Relaxed surfaces of GeCo5Mn6 (P3m1)

Miller indices refer to the conventional cell with roughly a = 4.1 Å, c = 10.0 Å. A slab's termination, or an adsorbate's site, needn't be the most stable one. Unless it was free, the lattice is the bulk crystal's, which may come from another functional.

A (11-20) slab with C added as an adsorbate (1 C, 25 Co, 5 Ge and 30 Mn atoms, net moment 93.7 μB), relaxed in RPBE with the first 36 atoms held:
61
Lattice="7.0974 0 0 0 10.0836 0 0 0 22.4754" pbc="T T F"
Mn 5.906 3.329 5.775
Mn 3.578 5.104 5.791
Ge 3.536 0.03 5.87
Mn 1.143 1.627 5.881
Mn 1.206 4.195 5.92
Co 5.952 5.893 5.942
Mn 1.207 6.748 5.862
Mn 5.944 8.409 5.897
Co 5.856 0.85 6.013
Co 3.557 2.51 5.972
Co 3.534 7.642 5.979
Co 1.239 9.212 5.998
Co 7.066 2.535 7.935
Mn 2.351 3.338 7.91
Mn 4.726 4.199 7.925
Mn 0.001 5.07 7.909
Co 2.386 5.874 7.925
Mn 4.744 6.726 7.913
Co 2.354 0.843 7.978
Mn 4.701 1.671 7.96
Co 0.015 7.55 7.951
Mn 2.381 8.384 7.967
Co 4.729 9.229 7.971
Ge 7.092 10.072 7.963
Co 5.902 0.847 9.988
Mn 1.159 1.677 9.988
Co 3.522 2.553 9.988
Mn 5.898 3.343 9.988
Mn 1.178 4.197 9.988
Mn 3.545 5.073 9.988
Co 5.918 5.865 9.988
Mn 1.192 6.715 9.988
Co 3.56 7.538 9.988
Mn 5.918 8.373 9.988
Co 1.183 9.222 9.988
Ge 3.543 10.069 9.988
Co 2.348 0.859 11.99
Mn 4.709 1.67 12.024
Co 7.079 2.531 12.043
Mn 0.047 5.05 12.004
Co 0.012 7.539 12.038
Mn 2.347 8.409 11.976
Co 4.71 9.236 12.035
Ge 7.077 10.075 12.008
Mn 2.371 3.351 12.061
Mn 4.761 4.189 12.079
Co 2.395 5.891 12.07
Mn 4.742 6.74 12.105
Co 5.864 0.81 13.974
Co 3.558 2.555 14.006
Mn 1.237 4.178 14.049
Co 6.103 5.724 13.992
Co 3.373 7.824 14.047
Co 1.183 9.206 13.963
Ge 3.503 0.119 14.123
Mn 1.15 1.623 14.095
Mn 1.2 6.734 14.13
Mn 5.939 8.372 14.125
Mn 5.934 3.27 14.241
Mn 3.599 5.109 14.229
C 4.752 6.774 14.461

A (11-20) slab with O added as an adsorbate (25 Co, 5 Ge, 30 Mn and 1 O atoms, net moment 95.2 μB), relaxed in RPBE with the first 36 atoms held:
61
Lattice="7.0974 0 0 0 10.0836 0 0 0 22.4754" pbc="T T F"
Mn 5.906 3.329 5.775
Mn 3.578 5.104 5.791
Ge 3.536 0.03 5.87
Mn 1.143 1.627 5.881
Mn 1.206 4.195 5.92
Co 5.952 5.893 5.942
Mn 1.207 6.748 5.862
Mn 5.944 8.409 5.897
Co 5.856 0.85 6.013
Co 3.557 2.51 5.972
Co 3.534 7.642 5.979
Co 1.239 9.212 5.998
Co 7.066 2.535 7.935
Mn 2.351 3.338 7.91
Mn 4.726 4.199 7.925
Mn 0.001 5.07 7.909
Co 2.386 5.874 7.925
Mn 4.744 6.726 7.913
Co 2.354 0.843 7.978
Mn 4.701 1.671 7.96
Co 0.015 7.55 7.951
Mn 2.381 8.384 7.967
Co 4.729 9.229 7.971
Ge 7.092 10.072 7.963
Co 5.902 0.847 9.988
Mn 1.159 1.677 9.988
Co 3.522 2.553 9.988
Mn 5.898 3.343 9.988
Mn 1.178 4.197 9.988
Mn 3.545 5.073 9.988
Co 5.918 5.865 9.988
Mn 1.192 6.715 9.988
Co 3.56 7.538 9.988
Mn 5.918 8.373 9.988
Co 1.183 9.222 9.988
Ge 3.543 10.069 9.988
Co 2.346 0.833 11.995
Mn 4.7 1.66 12.012
Co 2.383 5.873 12.033
Mn 4.741 6.715 12.048
Co 0.02 7.534 12.033
Mn 2.373 8.377 11.998
Co 4.722 9.216 12.001
Ge 7.084 10.059 12.011
Co 7.063 2.529 12.057
Mn 2.348 3.344 12.079
Mn 4.714 4.197 12.056
Mn 0.014 5.062 12.056
Co 5.839 0.825 13.963
Co 3.549 2.459 13.984
Co 5.895 5.86 13.975
Co 3.537 7.624 13.954
Co 1.221 9.154 13.96
Mn 1.132 1.574 14.095
Mn 1.113 4.096 14.07
Mn 5.937 8.378 14.079
Ge 3.518 10.077 14.098
Mn 5.871 3.305 14.205
Mn 3.54 5.081 14.228
Mn 1.187 6.69 14.157
O 1.937 5.305 15.24

A (11-20) slab with O added as an adsorbate (25 Co, 5 Ge, 30 Mn and 1 O atoms, net moment 93 μB), relaxed in RPBE with the first 36 atoms held:
61
Lattice="7.0974 0 0 0 10.0836 0 0 0 22.4754" pbc="T T F"
Mn 5.906 3.329 5.775
Mn 3.578 5.104 5.791
Ge 3.536 0.03 5.87
Mn 1.143 1.627 5.881
Mn 1.206 4.195 5.92
Co 5.952 5.893 5.942
Mn 1.207 6.748 5.862
Mn 5.944 8.409 5.897
Co 5.856 0.85 6.013
Co 3.557 2.51 5.972
Co 3.534 7.642 5.979
Co 1.239 9.212 5.998
Co 7.066 2.535 7.935
Mn 2.351 3.338 7.91
Mn 4.726 4.199 7.925
Mn 0.001 5.07 7.909
Co 2.386 5.874 7.925
Mn 4.744 6.726 7.913
Co 2.354 0.843 7.978
Mn 4.701 1.671 7.96
Co 0.015 7.55 7.951
Mn 2.381 8.384 7.967
Co 4.729 9.229 7.971
Ge 7.092 10.072 7.963
Co 5.902 0.847 9.988
Mn 1.159 1.677 9.988
Co 3.522 2.553 9.988
Mn 5.898 3.343 9.988
Mn 1.178 4.197 9.988
Mn 3.545 5.073 9.988
Co 5.918 5.865 9.988
Mn 1.192 6.715 9.988
Co 3.56 7.538 9.988
Mn 5.918 8.373 9.988
Co 1.183 9.222 9.988
Ge 3.543 10.069 9.988
Ge 7.092 0.005 12.014
Co 2.356 0.848 11.996
Mn 4.707 1.666 12.003
Mn 2.344 3.335 12.037
Mn 4.701 4.176 12.021
Co 0.019 7.567 12.036
Mn 2.385 8.39 12.005
Co 4.734 9.232 12.004
Co 7.053 2.555 12.058
Mn 0 5.082 12.073
Co 2.407 5.869 12.075
Mn 4.756 6.731 12.07
Co 5.873 0.929 13.956
Co 3.55 2.512 13.955
Mn 1.262 4.201 14.012
Co 6.002 6.003 14.05
Co 3.544 7.662 13.979
Co 1.261 9.236 13.974
Ge 3.566 0.046 14.097
Mn 1.14 1.654 14.096
Mn 1.223 6.776 14.111
Mn 5.968 8.465 14.09
Mn 5.911 3.392 14.247
Mn 3.596 5.125 14.26
O 5.183 4.831 15.227

A (11-20) slab (25 Co, 5 Ge and 30 Mn atoms, net moment 95.6 μB), relaxed in RPBE with the first 36 atoms held:
60
Lattice="7.0974 0 0 0 10.0836 0 0 0 22.4754" pbc="T T F"
Mn 5.906 3.329 5.775
Mn 3.578 5.104 5.791
Ge 3.536 0.03 5.87
Mn 1.143 1.627 5.881
Mn 1.206 4.195 5.92
Co 5.952 5.893 5.942
Mn 1.207 6.748 5.862
Mn 5.944 8.409 5.897
Co 5.856 0.85 6.013
Co 3.557 2.51 5.972
Co 3.534 7.642 5.979
Co 1.239 9.212 5.998
Co 7.066 2.535 7.935
Mn 2.351 3.338 7.91
Mn 4.726 4.199 7.925
Mn 0.001 5.07 7.909
Co 2.386 5.874 7.925
Mn 4.744 6.726 7.913
Co 2.354 0.843 7.978
Mn 4.701 1.671 7.96
Co 0.015 7.55 7.951
Mn 2.381 8.384 7.967
Co 4.729 9.229 7.971
Ge 7.092 10.072 7.963
Co 5.902 0.847 9.988
Mn 1.159 1.677 9.988
Co 3.522 2.553 9.988
Mn 5.898 3.343 9.988
Mn 1.178 4.197 9.988
Mn 3.545 5.073 9.988
Co 5.918 5.865 9.988
Mn 1.192 6.715 9.988
Co 3.56 7.538 9.988
Mn 5.918 8.373 9.988
Co 1.183 9.222 9.988
Ge 3.543 10.069 9.988
Co 2.351 0.841 11.998
Mn 4.702 1.666 12.016
Co 7.064 2.535 12.042
Co 2.385 5.871 12.049
Co 0.015 7.547 12.025
Mn 2.38 8.382 12.007
Co 4.729 9.225 12.007
Ge 7.089 10.072 12.011
Mn 2.348 3.335 12.066
Mn 4.723 4.198 12.05
Mn 0 5.066 12.065
Mn 4.743 6.724 12.062
Co 5.852 0.844 13.965
Co 3.555 2.505 14
Co 5.948 5.886 14.031
Co 3.531 7.636 13.996
Co 1.236 9.205 13.976
Ge 3.532 0.025 14.104
Mn 1.138 1.622 14.093
Mn 1.2 4.19 14.058
Mn 1.205 6.743 14.11
Mn 5.943 8.403 14.08
Mn 5.902 3.323 14.201
Mn 3.574 5.097 14.182
